Relaxed structures from a DFT study of an O vacancy near the interface of Al2O3 on Al0.25Ga0.75N(0001)

They can include metastable forms and reference structures, such as a clean host or a free molecule. Learned potentials proposed many of the starting structures, and made any amorphous part.

A periodic cell (Al142Ga112H8N150O157, charge +2), relaxed in HSE06:
569
Lattice="11.037 11.47 0 -11.92 11.47 0 -0.3357 -0.4538 23.5157" pbc="T T T"
N -8.445 12.34 0.021
N 3.037 12.362 0.015
N -6.368 14.648 0.032
N 5.122 14.651 0.041
N 2.509 3.994 0.13
N -0.547 4.795 0.123
N -3.658 5.497 0.063
N 0.784 10.094 0.065
N 2.075 15.476 0.117
N -0.982 16.259 0.143
N -4.097 16.958 0.067
N 0.348 21.548 0.068
N 0.345 1.677 0.207
N 4.7 6.287 0.199
N -4.582 8.593 0.18
N 6.908 8.593 0.19
N -0.098 13.154 0.209
N -3.212 13.868 0.167
N 8.273 13.869 0.154
N 4.244 17.758 0.212
N 1.72 7.081 0.283
N -1.459 7.846 0.326
N -7.554 9.318 0.253
N 3.933 9.332 0.257
N -2.384 10.923 0.328
N 9.104 10.919 0.331
N -5.402 11.631 0.322
N 6.084 11.634 0.322
N 1.275 18.548 0.297
N -1.899 19.309 0.344
Al -6.766 12.921 0.733
Al 4.722 12.93 0.731
Ga -9.751 13.642 0.733
Ga 1.729 13.653 0.727
Ga -4.59 15.183 0.699
Ga 6.895 15.189 0.689
Ga -1.013 3.004 0.758
Ga 4.297 4.466 0.772
Ga 1.204 5.256 0.812
Ga -1.929 6.001 0.81
Ga -4.959 6.763 0.781
Al 3.472 7.575 0.849
Ga -8.927 10.614 0.774
Ga 2.551 10.628 0.761
Ga -0.539 11.339 0.812
Ga -1.457 14.467 0.773
Ga 3.867 15.93 0.777
Ga 0.772 16.723 0.826
Ga -2.367 17.466 0.828
Ga -5.398 18.236 0.786
Ga -0.974 22.806 0.814
Ga 0.338 8.352 0.852
Ga -2.833 9.093 0.899
Ga 8.65 9.096 0.913
Al -5.834 9.832 0.863
Al 5.652 9.838 0.866
Al -3.654 12.185 0.891
Al 7.832 12.19 0.886
Al 3.026 19.039 0.865
Ga -0.102 19.817 0.871
N -0.97 2.969 2.71
N 4.306 4.49 2.727
N -4.97 6.798 2.737
N 6.514 6.797 2.739
N 3.391 7.559 2.735
N -5.834 9.889 2.749
N -8.937 10.664 2.731
N 2.542 10.67 2.722
N -6.76 12.865 2.674
N 4.722 12.865 2.675
N -9.774 13.637 2.706
N 1.703 13.642 2.703
N -1.415 14.438 2.72
N -4.535 15.196 2.691
N 6.947 15.197 2.688
N 3.864 15.96 2.734
N 2.945 19.028 2.749
N 1.23 5.302 2.763
N -1.878 6.013 2.763
N 0.383 8.306 2.792
N -2.767 9.09 2.814
N 8.716 9.089 2.826
N 5.653 9.89 2.751
N -0.541 11.371 2.753
N 10.943 11.367 2.756
N -3.691 12.152 2.766
N 7.795 12.153 2.763
N 0.789 16.771 2.774
N -2.32 17.48 2.776
N -0.059 19.774 2.808
Ga 2.54 3.976 3.348
Ga 3.86 9.366 3.346
Al -5.429 11.651 3.34
Al 6.055 11.653 3.337
Al -8.486 12.399 3.342
Al 2.994 12.402 3.337
Ga -6.294 14.663 3.325
Ga 5.19 14.665 3.323
Ga 0.358 1.697 3.358
Ga -0.538 4.748 3.381
Ga -3.657 5.504 3.357
Ga 4.744 6.283 3.356
Al 1.674 7.045 3.375
Ga -1.42 7.806 3.381
Ga -4.536 8.578 3.406
Ga 6.944 8.578 3.411
Ga -7.62 9.363 3.36
Ga 0.8 10.114 3.395
Ga -2.325 10.887 3.392
Ga 9.157 10.89 3.398
Ga -0.082 13.165 3.361
Ga -3.197 13.944 3.36
Ga 8.287 13.947 3.353
Ga 2.101 15.445 3.356
Ga -0.979 16.214 3.393
Ga -4.1 16.971 3.367
Ga 4.302 17.752 3.363
Al 1.232 18.513 3.391
Ga -1.86 19.275 3.395
Ga 0.359 21.583 3.41
N -5.401 11.649 5.241
N 6.084 11.648 5.238
N 0.317 1.722 5.316
N -2.692 2.478 5.312
N 2.548 3.978 5.301
N -0.549 4.708 5.341
N -3.666 5.545 5.312
N -6.686 6.314 5.323
N 4.798 6.314 5.315
N 1.668 7.035 5.275
N -1.442 7.838 5.333
N -7.641 9.383 5.311
N 3.843 9.385 5.298
N 0.827 10.125 5.34
N -2.305 10.837 5.343
N -8.513 12.367 5.26
N 2.964 12.369 5.257
N -0.125 13.192 5.322
N -3.138 13.946 5.319
N -6.275 14.685 5.283
N 5.204 14.687 5.284
N 2.102 15.448 5.308
N -4.107 17.013 5.32
N 1.223 18.503 5.29
N -1.88 19.305 5.347
N -4.49 8.562 5.356
N 6.993 8.56 5.363
N -10.651 10.123 5.356
N 9.178 10.839 5.351
N -0.991 16.176 5.354
Ga 2.101 2.195 5.946
Al -0.97 2.96 5.944
Ga -4.058 3.736 5.913
Ga 4.323 4.507 5.895
Ga 1.226 5.254 5.95
Ga -1.871 6.027 5.919
Al -4.945 6.806 5.91
Al 6.533 6.805 5.914
Ga -8.052 7.58 5.93
Ga 3.432 7.581 5.914
Ga 0.35 8.325 5.933
Al -2.742 9.085 5.928
Al 8.741 9.085 5.934
Ga -5.845 9.868 5.912
Ga 5.635 9.868 5.908
Al -8.925 10.634 5.93
Al 2.554 10.629 5.916
Ga -3.633 12.147 5.919
Ga 7.849 12.153 5.918
Ga -6.742 12.901 5.903
Ga 4.74 12.898 5.891
Ga 1.661 13.665 5.949
Al -1.415 14.426 5.949
Ga -4.505 15.203 5.92
Ga 3.877 15.975 5.9
Ga -2.313 17.495 5.93
Ga -0.083 -0.079 5.964
Ga -0.529 11.384 5.955
Ga 0.783 16.723 5.961
Ga -0.089 19.794 5.953
N 4.286 4.498 7.841
N -4.933 6.81 7.798
N 6.548 6.807 7.806
N -2.714 9.101 7.827
N 8.773 9.099 7.834
N -8.901 10.615 7.832
N 2.58 10.603 7.818
N 4.737 12.914 7.843
N 3.831 15.966 7.849
N -0.037 -0.046 7.925
N 2.075 2.235 7.927
N -0.964 2.91 7.857
N -4.026 3.704 7.867
N 1.265 5.228 7.93
N -1.848 6.013 7.863
N -8.045 7.622 7.892
N 3.446 7.622 7.871
N 0.361 8.314 7.884
N -5.884 9.878 7.859
N 5.601 9.876 7.858
N -0.487 11.414 7.913
N -3.625 12.173 7.877
N 7.86 12.18 7.878
N -6.747 12.925 7.857
N 1.635 13.707 7.937
N -1.413 14.374 7.866
N -4.471 15.174 7.875
N 0.816 16.698 7.945
N -2.288 17.482 7.877
N -0.076 19.78 7.912
Ga -6.703 6.301 8.411
Ga 4.771 6.3 8.416
Ga -4.506 8.623 8.433
Ga 6.978 8.622 8.429
Ga -6.277 14.711 8.449
Ga 5.203 14.704 8.423
Al 0.349 1.7 8.537
Al -2.712 2.454 8.453
Al 2.588 3.976 8.483
Ga -0.557 4.723 8.504
Ga -3.624 5.527 8.464
Ga 1.692 7.054 8.504
Ga -1.409 7.795 8.5
Al -7.61 9.387 8.466
Al 3.873 9.378 8.461
Ga -10.652 10.097 8.539
Ga 0.823 10.092 8.527
Ga -2.274 10.888 8.495
Ga 9.213 10.895 8.486
Ga -5.407 11.664 8.492
Ga 6.081 11.661 8.486
Ga -8.508 12.401 8.511
Ga 2.977 12.385 8.485
Al -0.096 13.152 8.52
Al -3.169 13.913 8.451
Al 2.133 15.455 8.504
Ga -1 16.186 8.511
Ga -4.065 16.993 8.469
Ga 1.246 18.51 8.541
Ga -1.847 19.261 8.512
N -2.673 2.475 10.339
N -6.683 6.281 10.331
N 4.795 6.282 10.344
N -3.145 13.926 10.336
N 2.68 3.991 10.4
N -3.649 5.541 10.416
N -1.398 7.763 10.45
N -4.523 8.711 10.369
N 6.973 8.706 10.368
N -7.606 9.432 10.362
N 3.883 9.413 10.362
N -2.245 10.892 10.448
N 9.248 10.897 10.434
N -5.443 11.683 10.448
N 6.055 11.672 10.449
N 5.186 14.735 10.358
N -6.281 14.754 10.398
N -4.085 17.011 10.428
N 0.335 1.7 10.494
N -0.58 4.706 10.48
N 1.717 7.031 10.484
N -10.604 10.046 10.514
N 0.876 10.042 10.497
N -8.524 12.379 10.489
N 2.964 12.351 10.456
N -0.106 13.14 10.466
N 2.201 15.48 10.455
N -1.042 16.152 10.492
N -1.833 19.223 10.476
N 1.265 18.474 10.553
Ga -4.048 3.718 10.905
Ga 1.255 5.205 10.896
Ga 6.529 6.878 10.944
Ga -7.948 7.614 10.947
Ga -4.479 15.191 10.93
Al -0.995 2.943 11.045
Al 4.41 4.568 10.999
Ga -4.947 6.88 10.958
Ga 3.516 7.601 10.966
Ga -2.71 9.112 10.992
Ga 8.784 9.127 10.971
Al -5.864 9.924 10.981
Al 5.623 9.911 10.975
Ga 7.869 12.166 11.048
Ga -6.762 12.992 11.023
Ga 4.722 12.974 10.992
Ga 1.681 13.676 10.994
Al -1.456 14.361 10.986
Al 3.982 16.031 10.966
Ga 0.756 16.662 11.008
Ga 2.114 2.245 11.069
Ga 0.359 8.254 11.139
Al -8.898 10.618 11.111
Al 2.581 10.596 11.097
Ga -3.632 12.148 11.067
Ga -1.921 6.015 11.168
Ga -11.948 11.317 11.152
Ga -0.477 11.28 11.168
Ga -2.366 17.474 11.176
Ga -0.078 19.731 11.163
H -3.653 12.169 12.61
H 7.912 12.174 12.588
O 1.188 4.992 12.731
O -4.81 7.387 12.717
O 6.659 7.375 12.71
O -7.453 7.559 12.714
O 5.377 9.903 12.723
O -6.093 9.981 12.731
O 6.942 14.818 12.737
O 4.414 16.225 12.72
O 3.919 7.487 12.772
O -2.352 8.979 12.814
O 4.363 13.467 12.812
O -1.474 14.282 12.8
O -4.466 14.944 12.806
O -7.157 16.235 12.78
O -2.761 20.49 12.814
O -1.031 2.973 12.878
O -8.85 10.833 12.908
O 2.635 10.785 12.9
O -7.083 13.528 12.862
O 1.518 13.847 12.938
O 0.342 16.448 12.903
O 1.942 2.438 13.011
O -2.442 6.122 13.007
O -0.198 10.744 12.983
O -11.67 10.812 12.977
O 0.268 7.881 13.051
O -2.9 17.607 13.062
O -0.178 19.368 13.109
Al -3.712 19.214 13.51
Al -3.258 7.671 13.555
Al 0.109 14.771 13.558
Al 5.305 14.826 13.603
Al -6.14 14.9 13.647
Al -2.682 2.846 13.748
Al 0.55 3.564 13.683
Al 5.362 8.293 13.678
Al -6.067 8.378 13.685
Al 3.773 17.576 13.685
Al 4.015 6.058 13.8
Al 0.85 6.373 13.79
Al 4.208 10.717 13.825
Al -7.274 10.782 13.835
Al -3.033 14.41 13.796
Al -0.858 9.211 13.932
Al 2.969 13.573 13.939
Al 0.506 17.91 13.881
Al -1.248 20.792 13.897
Al -8.507 13.654 13.976
Al 1.185 11.143 14.178
Al -10.286 11.243 14.179
O 2.189 17.63 14.424
O -0.354 5.356 14.599
O 8.275 12.742 14.622
O -3.142 12.842 14.649
O 2.438 6.176 14.657
O -4.458 8.618 14.742
Al -2.138 5.707 14.794
O 7.006 8.556 14.75
O -6.32 11.926 14.82
O 5.118 11.872 14.811
O 3.737 14.945 14.805
O 5.172 6.765 14.893
O -6.281 6.851 14.882
O -7.218 9.344 14.859
O 4.292 9.293 14.868
O -7.644 14.964 14.909
O -2.23 15.622 14.904
Al -2.841 17.263 14.861
O -2.446 3.959 15.049
O -1.872 7.609 14.992
O 2.679 12.145 14.986
O -8.764 12.184 14.987
O 0.049 12.294 15.041
O -2.417 19.001 15.039
O 0.463 0.836 15.081
O 0.76 9.659 15.124
O -1.964 10.222 15.1
O 9.521 10.187 15.129
O 6.278 14.372 15.073
O -5.002 14.477 15.106
O 0.319 21.195 15.102
Al -1.696 11.931 15.24
Al 9.75 11.929 15.27
O 0.289 14.818 15.295
O 0.883 3.379 15.425
Al -4.798 12.571 15.435
Al 6.62 12.559 15.431
O -3.941 5.864 15.549
O 0.103 17.522 15.633
O -4.446 17.188 15.708
Al -3.424 9.572 15.837
Al 8.025 9.555 15.84
Al -4.924 7.284 16.002
Al 6.505 7.257 16.027
Al -0.832 16.01 16.137
Al -3.989 4.147 16.169
Al 1.841 17.758 16.15
Al -0.12 4.764 16.336
Al 2.335 6.377 16.423
O 7.283 11.013 16.401
O -4.162 11.052 16.396
Al -7.379 12.233 16.36
Al 4.081 12.229 16.353
Al -7.494 8.993 16.528
Al 3.85 15.333 16.537
Al -4.68 15.563 16.465
Al 0.552 1.958 16.579
Al 4.028 9.04 16.558
Al 0.144 13.391 16.553
O 1.965 19.485 16.63
O 2.513 8.12 16.722
Al -7.676 15.315 16.659
Al 0.528 20.626 16.735
O -1.161 1.293 16.79
O -1.735 5.694 16.825
O 0.713 6.198 16.848
Al 0.979 9.116 16.777
O -1.57 12.766 16.769
Al -1.826 7.476 16.91
O -2.09 17.192 16.869
Al -2.316 18.953 16.945
O -3.485 8.201 16.976
O 5.711 12.803 17.028
O -5.727 12.856 17.02
O -3.965 19.647 16.989
O 3.354 13.74 17.125
O 5.288 7.926 17.227
O -6.187 7.951 17.194
O -8.123 13.703 17.185
O 5.424 15.89 17.19
O 2.637 16.567 17.155
O 3.204 5.127 17.309
O -0.687 8.8 17.301
O -7.538 10.647 17.272
O 3.95 10.667 17.295
O -1.096 20.191 17.302
O -6.129 15.837 17.401
O -0.609 14.909 17.522
O -0.218 3.429 17.555
O -3.383 15.18 17.605
O -3.017 3.708 17.66
Al -1.887 2.394 17.949
Al -4.753 11.764 17.925
Al 6.713 11.75 17.928
O -10.429 12.807 18.028
O 1.063 12.795 17.994
Al -2.294 13.832 17.951
O -9.936 9.799 18.324
O 1.55 9.81 18.364
Al -2.426 5.251 18.553
O -3.43 12.591 18.641
O 8.035 12.574 18.639
Al -2.845 16.726 18.593
Al 2.839 13.711 18.822
O -1.775 7.135 18.859
Al -6.443 7.57 18.908
Al -8.694 13.685 18.866
O -2.246 18.594 18.882
Al 5.031 7.587 18.959
Al -1.221 9.219 18.978
Al 5.412 16.007 19.013
Al -1.653 20.693 18.98
O -5.594 10.712 19.065
O 5.892 10.696 19.082
Al -10.412 11.378 19.103
Al 1.068 11.389 19.106
O 2.073 3.596 19.226
O -7.788 8.707 19.195
O -2.82 10.036 19.21
O 8.667 10.01 19.194
Al -7.416 10.548 19.198
Al 4.07 10.573 19.221
O -0.65 10.934 19.187
O 1.655 15.07 19.193
Al 2.42 16.711 19.195
O 4.134 17.371 19.192
O 1.119 18.023 19.168
O -1.092 22.396 19.165
Al 0.243 3.378 19.347
Al 2.862 5.233 19.275
O 4.581 5.934 19.344
O 3.716 8.739 19.26
Al -0.169 14.851 19.335
Al -6.113 16.02 19.252
O 1.642 6.575 19.365
O -0.95 2.072 19.48
O -0.867 4.857 19.491
Al 1.916 8.379 19.535
O -8.55 11.961 19.472
O 2.945 12.001 19.469
O -1.362 13.546 19.465
O 4.34 14.651 19.521
O -1.287 16.325 19.472
Al 1.459 19.828 19.487
O -3.997 5.126 19.554
Al -2.087 11.864 19.579
Al 9.388 11.871 19.561
O -7.189 14.623 19.606
O -4.397 16.557 19.569
Al -0.221 6.586 19.703
Al -4.395 9.599 19.714
Al 7.095 9.593 19.723
Al -0.694 18.055 19.736
O -5.034 8.017 19.79
O 6.471 8.003 19.806
O 0.094 8.442 19.962
O -0.352 19.894 19.954
O -10.358 11.08 21.014
O 1.127 11.131 21.018
O 2.542 16.561 21.137
O 0.509 3.536 21.223
O 3.007 5.03 21.193
O -7.53 10.488 21.173
O 3.964 10.535 21.189
O -5.223 13.485 21.235
O 6.257 13.481 21.223
O 0.09 15.02 21.209
O -9.455 8.527 21.313
O 2.027 8.595 21.349
O -2.653 12.003 21.293
O 8.828 11.992 21.285
O -8.581 13.636 21.439
O 2.941 13.692 21.418
Al 4.769 14.328 21.423
O -6.147 16.159 21.361
O 5.301 16.162 21.41
O -2.576 3.776 21.471
Al -3.929 5.046 21.507
O -0.7 6.291 21.46
O -4.272 9.67 21.483
O 7.225 9.664 21.491
Al -6.74 14.282 21.465
O -2.992 15.232 21.485
Al -4.336 16.508 21.547
O -1.147 17.746 21.473
O -3.496 6.844 21.593
O -6.691 7.541 21.577
O 4.798 7.564 21.601
O -1.487 9.2 21.622
Al 0.451 9.524 21.634
Al -8.77 11.809 21.56
Al 2.723 11.854 21.553
O -3.929 18.304 21.608
O -1.919 20.654 21.626
Al 0.015 20.96 21.642
Al -0.921 4.472 21.73
Al 1.783 15.049 21.75
Al 2.199 3.543 21.766
Al 4.433 5.82 21.85
Al -4.889 7.988 21.751
Al 6.6 7.99 21.764
Al -3.61 13.506 21.794
Al 7.872 13.512 21.776
Al -1.342 15.922 21.764
Al -7.846 8.892 21.906
Al 3.647 8.931 21.91
Al 3.979 17.279 21.869
Al -1.887 7.462 22.018
Al -2.763 10.393 22.026
Al 8.729 10.393 22.03
Al -2.329 18.928 22.042
H 0.001 1.203 22.704
H -0.442 12.677 22.706
H 1.354 6.648 22.78
H -5.704 11.153 22.814
H 5.776 11.162 22.814
H 0.916 18.117 22.794
